Relaxed crystal structures

Zr2Co12Si7 (P-6), relaxed in r2SCAN:
{"group": "P-6", "cell": {"a": 8.952, "c": 3.603}, "sites": [["Zr", "1a", 0, 0, 0], ["Zr", "1d", "1/3", "2/3", 0.5], ["Co", "3j", 0.1017, 0.3899, 0], ["Co", "3j", 0.3863, 0.2065, 0], ["Co", "3k", 0.0481, 0.7655, 0.5], ["Co", "3k", 0.5517, 0.1194, 0.5], ["Si", "1e", "2/3", "1/3", 0], ["Si", "3j", 0.0711, 0.6217, 0], ["Si", "3k", 0.2613, 0.0409, 0.5]]}

Na2Co12P7 (P-6), relaxed in r2SCAN:
{"group": "P-6", "cell": {"a": 8.857, "c": 3.532}, "sites": [["Na", "1a", 0, 0, 0], ["Na", "1d", "1/3", "2/3", 0.5], ["Co", "3j", 0.0957, 0.3899, 0], ["Co", "3j", 0.3924, 0.2177, 0], ["Co", "3k", 0.0532, 0.7686, 0.5], ["Co", "3k", 0.5437, 0.1201, 0.5], ["P", "1e", "2/3", "1/3", 0], ["P", "3j", 0.0816, 0.6312, 0], ["P", "3k", 0.2618, 0.0442, 0.5]]}
